Relaxed crystal structures

Mn24HfSi7O32F16 (Cm), relaxed in r2SCAN+U:
{"group": "Cm", "cell": {"a": 9.851, "b": 18.403, "c": 11.848, "beta": 114.42}, "sites": [["Mn", "2a", 0, 0, 0], ["Mn", "2a", 0.0098, 0, 0.5064], ["Mn", "2a", 0.4896, 0, 0.5004], ["Mn", "2a", 0.5017, 0, 0.9992], ["Mn", "4b", 0.0856, 0.252, 0.1783], ["Mn", "4b", 0.0952, 0.2511, 0.6801], ["Mn", "4b", 0.2198, 0.34, 0.9533], ["Mn", "4b", 0.2212, 0.1596, 0.9524], ["Mn", "4b", 0.2313, 0.1606, 0.4548], ["Mn", "4b", 0.2423, 0.336, 0.458], ["Mn", "4b", 0.3575, 0.0914, 0.228], ["Mn", "4b", 0.3586, 0.4103, 0.7274], ["Mn", "4b", 0.3614, 0.0909, 0.7305], ["Mn", "4b", 0.3773, 0.4077, 0.2279], ["Hf", "2a", 0.692, 0, 0.3184], ["Si", "2a", 0.119, 0, 0.8129], ["Si", "2a", 0.1874, 0, 0.3115], ["Si", "2a", 0.6181, 0, 0.8109], ["Si", "4b", 0.397, 0.2504, 0.8699], ["Si", "4b", 0.4754, 0.2474, 0.3693], ["O", "2a", 0.0247, 0, 0.3146], ["O", "2a", 0.1817, 0, 0.1714], ["O", "2a", 0.2853, 0, 0.8159], ["O", "2a", 0.4806, 0, 0.6721], ["O", "2a", 0.4939, 0, 0.3165], ["O", "2a", 0.6992, 0, 0.1578], ["O", "2a", 0.7838, 0, 0.8131], ["O", "2a", 0.9824, 0, 0.6735], ["O", "4b", 0.0112, 0.1835, 0.2974], ["O", "4b", 0.0128, 0.3236, 0.3022], ["O", "4b", 0.061, 0.2501, 0.8687], ["O", "4b", 0.0817, 0.0702, 0.8816], ["O", "4b", 0.0817, 0.4296, 0.8797], ["O", "4b", 0.1131, 0.2505, 0.5088], ["O", "4b", 0.2888, 0.0708, 0.3811], ["O", "4b", 0.2912, 0.1805, 0.7996], ["O", "4b", 0.2916, 0.3207, 0.8005], ["O", "4b", 0.3106, 0.2474, 0.3684], ["O", "4b", 0.3281, 0.4195, 0.3927], ["O", "4b", 0.3969, 0.2494, 0.0085], ["F", "4b", 0.169, 0.0841, 0.5639], ["F", "4b", 0.1695, 0.4202, 0.5529], ["F", "4b", 0.1941, 0.1691, 0.121], ["F", "4b", 0.1964, 0.3341, 0.1238], ["F", "4b", 0.3952, 0.0827, 0.0617], ["F", "4b", 0.3972, 0.4142, 0.0563], ["F", "4b", 0.4302, 0.1662, 0.6227], ["F", "4b", 0.4308, 0.3309, 0.6294]]}

PbMn24Si7O32F16 (Cm), relaxed in r2SCAN+U:
{"group": "Cm", "cell": {"a": 9.882, "b": 18.374, "c": 11.871, "beta": 114.55}, "sites": [["Pb", "2a", 0, 0, 0], ["Mn", "2a", 0.137, 0, 0.3165], ["Mn", "2a", 0.1365, 0, 0.81], ["Mn", "2a", 0.619, 0, 0.8114], ["Mn", "2a", 0.6338, 0, 0.3158], ["Mn", "4b", 0.0403, 0.2471, 0.1372], ["Mn", "4b", 0.0494, 0.2514, 0.6357], ["Mn", "4b", 0.2584, 0.4065, 0.0888], ["Mn", "4b", 0.2645, 0.0909, 0.5847], ["Mn", "4b", 0.2654, 0.4103, 0.5883], ["Mn", "4b", 0.2845, 0.0917, 0.0883], ["Mn", "4b", 0.4007, 0.1603, 0.3618], ["Mn", "4b", 0.4041, 0.3404, 0.364], ["Mn", "4b", 0.4091, 0.1606, 0.8603], ["Mn", "4b", 0.4192, 0.3361, 0.8576], ["Si", "2a", 0.4406, 0, 0.5035], ["Si", "2a", 0.509, 0, 0.0035], ["Si", "2a", 0.9398, 0, 0.5021], ["Si", "4b", 0.1614, 0.2504, 0.4458], ["Si", "4b", 0.24, 0.2529, 0.9463], ["O", "2a", 0.1024, 0, 0.4985], ["O", "2a", 0.1905, 0, 0.1642], ["O", "2a", 0.345, 0, 0.001], ["O", "2a", 0.4407, 0, 0.642], ["O", "2a", 0.6042, 0, 0.5024], ["O", "2a", 0.6431, 0, 0.1437], ["O", "2a", 0.797, 0, 0.9973], ["O", "2a", 0.9421, 0, 0.6413], ["O", "4b", 0.0228, 0.2488, 0.3076], ["O", "4b", 0.0408, 0.4289, 0.9341], ["O", "4b", 0.0757, 0.0822, 0.9209], ["O", "4b", 0.0766, 0.253, 0.9473], ["O", "4b", 0.125, 0.3209, 0.5148], ["O", "4b", 0.1258, 0.1805, 0.5164], ["O", "4b", 0.2383, 0.2505, 0.8068], ["O", "4b", 0.326, 0.2498, 0.4469], ["O", "4b", 0.3342, 0.4297, 0.4334], ["O", "4b", 0.3359, 0.0705, 0.4353], ["O", "4b", 0.3435, 0.3244, 0.0127], ["O", "4b", 0.3483, 0.1842, 0.0189], ["F", "4b", 0.2069, 0.1661, 0.1923], ["F", "4b", 0.2074, 0.3296, 0.1968], ["F", "4b", 0.2396, 0.0839, 0.7512], ["F", "4b", 0.2504, 0.4201, 0.763], ["F", "4b", 0.4346, 0.3305, 0.6855], ["F", "4b", 0.4415, 0.1659, 0.6927], ["F", "4b", 0.4654, 0.418, 0.2506], ["F", "4b", 0.4778, 0.0868, 0.26]]}

Mn24Si8O32BrF15 (P1), relaxed in r2SCAN+U:
{"group": "P1", "cell": {"a": 10.415, "b": 11.903, "c": 9.779, "alpha": 114.2, "beta": 117.5, "gamma": 79.25}, "sites": [["Mn", "1a", 0.25, 0.912, 0.5841], ["Mn", "1a", 0.7517, 0.0859, 0.9131], ["Mn", "1a", 0.7511, 0.5873, 0.9183], ["Mn", "1a", 0.2507, 0.4136, 0.5783], ["Mn", "1a", 0.5725, 0.8611, 0.9515], ["Mn", "1a", 0.4338, 0.1427, 0.5455], ["Mn", "1a", 0.4297, 0.6307, 0.0185], ["Mn", "1a", 0.5731, 0.3633, 0.4731], ["Mn", "1a", 0.9324, 0.3654, 0.6523], ["Mn", "1a", 0.0688, 0.6445, 0.8445], ["Mn", "1a", 0.0705, 0.1378, 0.3609], ["Mn", "1a", 0.9332, 0.8604, 0.1376], ["Mn", "1a", 0.2975, 0.9181, 0.1331], ["Mn", "1a", 0.7473, 0.0857, 0.4074], ["Mn", "1a", 0.7468, 0.5847, 0.4168], ["Mn", "1a", 0.2552, 0.4104, 0.0802], ["Mn", "1a", 0.5678, 0.8619, 0.4624], ["Mn", "1a", 0.4318, 0.1389, 0.0393], ["Mn", "1a", 0.4302, 0.6338, 0.524], ["Mn", "1a", 0.5733, 0.3613, 0.9735], ["Mn", "1a", 0.9326, 0.3612, 0.1524], ["Mn", "1a", 0.069, 0.6357, 0.3419], ["Mn", "1a", 0.0646, 0.1479, 0.8503], ["Mn", "1a", 0.9208, 0.8527, 0.6083], ["Si", "1a", 0.2516, 0.7181, 0.6931], ["Si", "1a", 0.7502, 0.2813, 0.8022], ["Si", "1a", 0.7458, 0.7763, 0.2164], ["Si", "1a", 0.255, 0.2252, 0.2782], ["Si", "1a", 0.2512, 0.7128, 0.1942], ["Si", "1a", 0.7528, 0.278, 0.3028], ["Si", "1a", 0.7477, 0.7764, 0.7186], ["Si", "1a", 0.2524, 0.2229, 0.7731], ["O", "1a", 0.2551, 0.7136, 0.8575], ["O", "1a", 0.7509, 0.2786, 0.6358], ["O", "1a", 0.7525, 0.7754, 0.8861], ["O", "1a", 0.2512, 0.2257, 0.6088], ["O", "1a", 0.2521, 0.5806, 0.5541], ["O", "1a", 0.7483, 0.419, 0.9389], ["O", "1a", 0.7492, 0.915, 0.2212], ["O", "1a", 0.264, 0.0889, 0.2889], ["O", "1a", 0.111, 0.7863, 0.5856], ["O", "1a", 0.8908, 0.2144, 0.9087], ["O", "1a", 0.8882, 0.7075, 0.1859], ["O", "1a", 0.1107, 0.2883, 0.3079], ["O", "1a", 0.3917, 0.2983, 0.4537], ["O", "1a", 0.607, 0.7078, 0.0412], ["O", "1a", 0.6127, 0.2084, 0.7695], ["O", "1a", 0.3895, 0.7914, 0.7276], ["O", "1a", 0.2524, 0.7164, 0.3618], ["O", "1a", 0.7528, 0.2767, 0.1365], ["O", "1a", 0.7424, 0.7739, 0.3793], ["O", "1a", 0.2558, 0.2264, 0.1134], ["O", "1a", 0.2567, 0.5767, 0.0577], ["O", "1a", 0.75, 0.4165, 0.4384], ["O", "1a", 0.7373, 0.9152, 0.7165], ["O", "1a", 0.2472, 0.0845, 0.7694], ["O", "1a", 0.1108, 0.7805, 0.0919], ["O", "1a", 0.893, 0.2124, 0.413], ["O", "1a", 0.8859, 0.7077, 0.6785], ["O", "1a", 0.113, 0.2944, 0.8096], ["O", "1a", 0.393, 0.289, 0.9483], ["O", "1a", 0.6083, 0.7048, 0.5449], ["O", "1a", 0.6128, 0.207, 0.2678], ["O", "1a", 0.3937, 0.7844, 0.2326], ["Br", "1a", 0.0656, 0.9654, 0.9209], ["F", "1a", 0.9126, 0.0312, 0.5987], ["F", "1a", 0.9182, 0.5342, 0.8375], ["F", "1a", 0.0836, 0.4715, 0.6591], ["F", "1a", 0.4198, 0.4621, 0.8221], ["F", "1a", 0.5853, 0.5322, 0.6728], ["F", "1a", 0.5786, 0.0289, 0.4328], ["F", "1a", 0.4309, 0.9694, 0.0648], ["F", "1a", 0.0869, 0.9666, 0.3891], ["F", "1a", 0.8981, 0.0367, 0.1207], ["F", "1a", 0.9164, 0.5312, 0.3371], ["F", "1a", 0.0845, 0.466, 0.1573], ["F", "1a", 0.423, 0.4663, 0.3243], ["F", "1a", 0.5848, 0.5307, 0.1696], ["F", "1a", 0.5791, 0.0326, 0.9336], ["F", "1a", 0.4106, 0.9691, 0.551]]}

Mn24Si8O32ClF15 (P1), relaxed in r2SCAN+U:
{"group": "P1", "cell": {"a": 10.409, "b": 11.883, "c": 9.765, "alpha": 114.27, "beta": 117.58, "gamma": 79.16}, "sites": [["Mn", "1a", 0.25, 0.912, 0.5841], ["Mn", "1a", 0.7518, 0.0864, 0.9135], ["Mn", "1a", 0.7509, 0.5874, 0.9191], ["Mn", "1a", 0.2506, 0.4127, 0.5777], ["Mn", "1a", 0.5721, 0.8619, 0.9543], ["Mn", "1a", 0.4328, 0.1407, 0.5432], ["Mn", "1a", 0.4307, 0.6323, 0.0211], ["Mn", "1a", 0.5719, 0.3628, 0.4726], ["Mn", "1a", 0.9319, 0.3648, 0.6525], ["Mn", "1a", 0.0695, 0.643, 0.8453], ["Mn", "1a", 0.0704, 0.1373, 0.3606], ["Mn", "1a", 0.9331, 0.8608, 0.1378], ["Mn", "1a", 0.2819, 0.913, 0.1166], ["Mn", "1a", 0.7483, 0.0866, 0.4099], ["Mn", "1a", 0.7477, 0.5856, 0.4184], ["Mn", "1a", 0.2538, 0.4108, 0.0796], ["Mn", "1a", 0.5687, 0.8624, 0.4617], ["Mn", "1a", 0.4311, 0.138, 0.0394], ["Mn", "1a", 0.4305, 0.635, 0.5255], ["Mn", "1a", 0.5722, 0.3613, 0.9732], ["Mn", "1a", 0.932, 0.3614, 0.1527], ["Mn", "1a", 0.0693, 0.6363, 0.344], ["Mn", "1a", 0.0659, 0.1459, 0.8534], ["Mn", "1a", 0.9224, 0.8557, 0.616], ["Si", "1a", 0.2516, 0.7197, 0.6952], ["Si", "1a", 0.7499, 0.2808, 0.8024], ["Si", "1a", 0.7475, 0.777, 0.2188], ["Si", "1a", 0.2533, 0.223, 0.2763], ["Si", "1a", 0.2516, 0.7151, 0.1954], ["Si", "1a", 0.752, 0.278, 0.3027], ["Si", "1a", 0.7486, 0.7771, 0.7205], ["Si", "1a", 0.2519, 0.2225, 0.7735], ["O", "1a", 0.2547, 0.7181, 0.8614], ["O", "1a", 0.7507, 0.2784, 0.636], ["O", "1a", 0.7523, 0.7759, 0.8875], ["O", "1a", 0.251, 0.2249, 0.609], ["O", "1a", 0.2518, 0.5814, 0.5567], ["O", "1a", 0.7488, 0.4189, 0.9398], ["O", "1a", 0.7496, 0.9158, 0.2224], ["O", "1a", 0.2599, 0.0859, 0.2837], ["O", "1a", 0.1109, 0.7879, 0.5878], ["O", "1a", 0.8902, 0.213, 0.9088], ["O", "1a", 0.8896, 0.7082, 0.1871], ["O", "1a", 0.1103, 0.2884, 0.3082], ["O", "1a", 0.3911, 0.2954, 0.452], ["O", "1a", 0.6084, 0.7079, 0.0433], ["O", "1a", 0.6115, 0.2088, 0.7691], ["O", "1a", 0.3902, 0.7916, 0.7287], ["O", "1a", 0.2517, 0.7182, 0.3624], ["O", "1a", 0.7521, 0.2766, 0.1362], ["O", "1a", 0.7449, 0.7747, 0.3823], ["O", "1a", 0.2536, 0.225, 0.1114], ["O", "1a", 0.2539, 0.5783, 0.0573], ["O", "1a", 0.7501, 0.4168, 0.4392], ["O", "1a", 0.7405, 0.9158, 0.7185], ["O", "1a", 0.2481, 0.0839, 0.7706], ["O", "1a", 0.113, 0.7853, 0.0926], ["O", "1a", 0.8922, 0.2113, 0.4118], ["O", "1a", 0.8877, 0.7084, 0.682], ["O", "1a", 0.112, 0.2935, 0.8096], ["O", "1a", 0.3922, 0.2897, 0.9492], ["O", "1a", 0.6091, 0.7056, 0.5461], ["O", "1a", 0.6118, 0.2075, 0.268], ["O", "1a", 0.3939, 0.7855, 0.2323], ["Cl", "1a", 0.0667, 0.9674, 0.9138], ["F", "1a", 0.9142, 0.0319, 0.6011], ["F", "1a", 0.9184, 0.5342, 0.8389], ["F", "1a", 0.0838, 0.4708, 0.6594], ["F", "1a", 0.419, 0.4636, 0.8231], ["F", "1a", 0.5846, 0.532, 0.6731], ["F", "1a", 0.5813, 0.0302, 0.4368], ["F", "1a", 0.4265, 0.9684, 0.0632], ["F", "1a", 0.0857, 0.9667, 0.39], ["F", "1a", 0.9039, 0.0353, 0.1168], ["F", "1a", 0.9166, 0.5316, 0.3383], ["F", "1a", 0.0844, 0.4665, 0.1583], ["F", "1a", 0.421, 0.4668, 0.3249], ["F", "1a", 0.5842, 0.531, 0.1709], ["F", "1a", 0.5805, 0.0326, 0.9359], ["F", "1a", 0.4122, 0.9685, 0.5529]]}

Mn24GeSi7O32F16 (Cm), relaxed in r2SCAN+U:
{"group": "Cm", "cell": {"a": 9.776, "b": 18.398, "c": 11.85, "beta": 114.35}, "sites": [["Mn", "2a", 0, 0, 0], ["Mn", "2a", 0.0019, 0, 0.4981], ["Mn", "2a", 0.4948, 0, 0.999], ["Mn", "2a", 0.5004, 0, 0.4968], ["Mn", "4b", 0.0842, 0.251, 0.6748], ["Mn", "4b", 0.0916, 0.2503, 0.1753], ["Mn", "4b", 0.2183, 0.1598, 0.4488], ["Mn", "4b", 0.2181, 0.3402, 0.4493], ["Mn", "4b", 0.2314, 0.16, 0.9497], ["Mn", "4b", 0.2337, 0.3389, 0.9513], ["Mn", "4b", 0.3561, 0.4099, 0.2244], ["Mn", "4b", 0.3568, 0.0905, 0.2249], ["Mn", "4b", 0.3639, 0.0913, 0.7237], ["Mn", "4b", 0.3719, 0.4092, 0.7237], ["Ge", "2a", 0.6909, 0, 0.8087], ["Si", "2a", 0.116, 0, 0.3085], ["Si", "2a", 0.1918, 0, 0.8082], ["Si", "2a", 0.6157, 0, 0.308], ["Si", "4b", 0.3944, 0.2501, 0.3657], ["Si", "4b", 0.4723, 0.2495, 0.8655], ["O", "2a", 0.0275, 0, 0.8102], ["O", "2a", 0.1895, 0, 0.6689], ["O", "2a", 0.2829, 0, 0.3109], ["O", "2a", 0.4777, 0, 0.1691], ["O", "2a", 0.5155, 0, 0.8118], ["O", "2a", 0.6961, 0, 0.6616], ["O", "2a", 0.7823, 0, 0.31], ["O", "2a", 0.9785, 0, 0.1695], ["O", "4b", 0.0091, 0.1809, 0.7953], ["O", "4b", 0.0089, 0.321, 0.7968], ["O", "4b", 0.0591, 0.2501, 0.3638], ["O", "4b", 0.0792, 0.4297, 0.3771], ["O", "4b", 0.0795, 0.0702, 0.3779], ["O", "4b", 0.1102, 0.25, 0.0047], ["O", "4b", 0.2884, 0.18, 0.2958], ["O", "4b", 0.2886, 0.3203, 0.2963], ["O", "4b", 0.2966, 0.0703, 0.8776], ["O", "4b", 0.306, 0.2494, 0.8637], ["O", "4b", 0.3101, 0.4259, 0.882], ["O", "4b", 0.3951, 0.2496, 0.5045], ["F", "4b", 0.1635, 0.0836, 0.056], ["F", "4b", 0.1629, 0.4173, 0.0538], ["F", "4b", 0.1925, 0.1676, 0.618], ["F", "4b", 0.1943, 0.3335, 0.6191], ["F", "4b", 0.3937, 0.0832, 0.556], ["F", "4b", 0.395, 0.4157, 0.5534], ["F", "4b", 0.4267, 0.1665, 0.1189], ["F", "4b", 0.4269, 0.3326, 0.1212]]}

Mn24ZrSi7O32F16 (Cm), relaxed in r2SCAN+U:
{"group": "Cm", "cell": {"a": 9.861, "b": 18.398, "c": 11.843, "beta": 114.42}, "sites": [["Mn", "2a", 0, 0, 0], ["Mn", "2a", 0.0113, 0, 0.5066], ["Mn", "2a", 0.4888, 0, 0.5005], ["Mn", "2a", 0.5031, 0, 0.0003], ["Mn", "4b", 0.086, 0.252, 0.1783], ["Mn", "4b", 0.0959, 0.2513, 0.6804], ["Mn", "4b", 0.2206, 0.3399, 0.9537], ["Mn", "4b", 0.2217, 0.1596, 0.9523], ["Mn", "4b", 0.2316, 0.1606, 0.4551], ["Mn", "4b", 0.2441, 0.3357, 0.4582], ["Mn", "4b", 0.357, 0.0916, 0.2279], ["Mn", "4b", 0.3591, 0.4105, 0.7272], ["Mn", "4b", 0.3623, 0.0909, 0.7312], ["Mn", "4b", 0.3777, 0.4077, 0.2287], ["Zr", "2a", 0.6921, 0, 0.321], ["Si", "2a", 0.1196, 0, 0.8132], ["Si", "2a", 0.1874, 0, 0.3115], ["Si", "2a", 0.6189, 0, 0.8113], ["Si", "4b", 0.3976, 0.2506, 0.8699], ["Si", "4b", 0.4764, 0.2471, 0.3695], ["O", "2a", 0.0251, 0, 0.3148], ["O", "2a", 0.1815, 0, 0.1712], ["O", "2a", 0.2859, 0, 0.8164], ["O", "2a", 0.4814, 0, 0.6725], ["O", "2a", 0.4918, 0, 0.3164], ["O", "2a", 0.7, 0, 0.159], ["O", "2a", 0.7842, 0, 0.8131], ["O", "2a", 0.9832, 0, 0.6737], ["O", "4b", 0.0118, 0.1838, 0.2973], ["O", "4b", 0.0139, 0.3239, 0.3025], ["O", "4b", 0.0615, 0.2502, 0.8689], ["O", "4b", 0.0822, 0.0703, 0.8817], ["O", "4b", 0.0825, 0.4296, 0.8802], ["O", "4b", 0.114, 0.2507, 0.509], ["O", "4b", 0.2886, 0.0708, 0.3811], ["O", "4b", 0.2918, 0.1806, 0.7996], ["O", "4b", 0.2923, 0.3209, 0.8006], ["O", "4b", 0.3118, 0.247, 0.3687], ["O", "4b", 0.3312, 0.419, 0.394], ["O", "4b", 0.3973, 0.2495, 0.0085], ["F", "4b", 0.1703, 0.0841, 0.5646], ["F", "4b", 0.1708, 0.421, 0.5514], ["F", "4b", 0.1946, 0.1692, 0.1209], ["F", "4b", 0.1969, 0.3342, 0.1242], ["F", "4b", 0.3957, 0.0827, 0.062], ["F", "4b", 0.3975, 0.4142, 0.0567], ["F", "4b", 0.4312, 0.166, 0.6229], ["F", "4b", 0.4317, 0.3307, 0.63]]}

Mn24SnSi7O32F16 (Cm), relaxed in r2SCAN+U:
{"group": "Cm", "cell": {"a": 9.847, "b": 18.39, "c": 11.868, "beta": 114.5}, "sites": [["Mn", "2a", 0, 0, 0], ["Mn", "2a", 0.0011, 0, 0.5066], ["Mn", "2a", 0.4868, 0, 0.0025], ["Mn", "2a", 0.4991, 0, 0.5051], ["Mn", "4b", 0.1273, 0.4074, 0.2784], ["Mn", "4b", 0.1291, 0.0908, 0.7754], ["Mn", "4b", 0.1293, 0.4102, 0.7778], ["Mn", "4b", 0.1484, 0.0917, 0.2785], ["Mn", "4b", 0.2653, 0.1601, 0.5522], ["Mn", "4b", 0.2677, 0.3403, 0.5535], ["Mn", "4b", 0.2753, 0.1604, 0.0509], ["Mn", "4b", 0.2818, 0.3367, 0.048], ["Mn", "4b", 0.4053, 0.2523, 0.327], ["Mn", "4b", 0.4136, 0.249, 0.8258], ["Sn", "2a", 0.8704, 0, 0.1908], ["Si", "2a", 0.3051, 0, 0.6939], ["Si", "2a", 0.3755, 0, 0.1935], ["Si", "2a", 0.8043, 0, 0.6924], ["Si", "4b", 0.0257, 0.2503, 0.6358], ["Si", "4b", 0.1042, 0.2521, 0.1362], ["O", "2a", 0.0458, 0, 0.3498], ["O", "2a", 0.2105, 0, 0.1911], ["O", "2a", 0.3055, 0, 0.8325], ["O", "2a", 0.4689, 0, 0.6923], ["O", "2a", 0.5104, 0, 0.3334], ["O", "2a", 0.6754, 0, 0.1882], ["O", "2a", 0.8064, 0, 0.8315], ["O", "2a", 0.9676, 0, 0.6894], ["O", "4b", 0.1025, 0.2503, 0.9968], ["O", "4b", 0.1909, 0.2499, 0.6371], ["O", "4b", 0.1986, 0.4298, 0.6236], ["O", "4b", 0.2002, 0.0705, 0.6255], ["O", "4b", 0.2084, 0.3232, 0.2034], ["O", "4b", 0.212, 0.1831, 0.208], ["O", "4b", 0.3873, 0.2509, 0.4974], ["O", "4b", 0.4084, 0.0708, 0.1241], ["O", "4b", 0.4342, 0.4203, 0.1137], ["O", "4b", 0.4404, 0.2477, 0.1375], ["O", "4b", 0.4893, 0.1794, 0.705], ["O", "4b", 0.49, 0.3197, 0.7061], ["F", "4b", 0.0715, 0.3305, 0.3856], ["F", "4b", 0.0717, 0.1663, 0.3824], ["F", "4b", 0.1041, 0.0839, 0.9426], ["F", "4b", 0.112, 0.4193, 0.9512], ["F", "4b", 0.3001, 0.3312, 0.8767], ["F", "4b", 0.3055, 0.1662, 0.8828], ["F", "4b", 0.3313, 0.4175, 0.4424], ["F", "4b", 0.3409, 0.0859, 0.4496]]}
